Relaxed crystal structures

NaHf3N4 (Pm-3m), relaxed in r2SCAN:
{"group": "Pm-3m", "cell": {"a": 4.507}, "sites": [["Na", "1a", 0, 0, 0], ["Hf", "3c", 0, 0.5, 0.5], ["N", "1b", 0.5, 0.5, 0.5], ["N", "3d", 0.5, 0, 0]]}
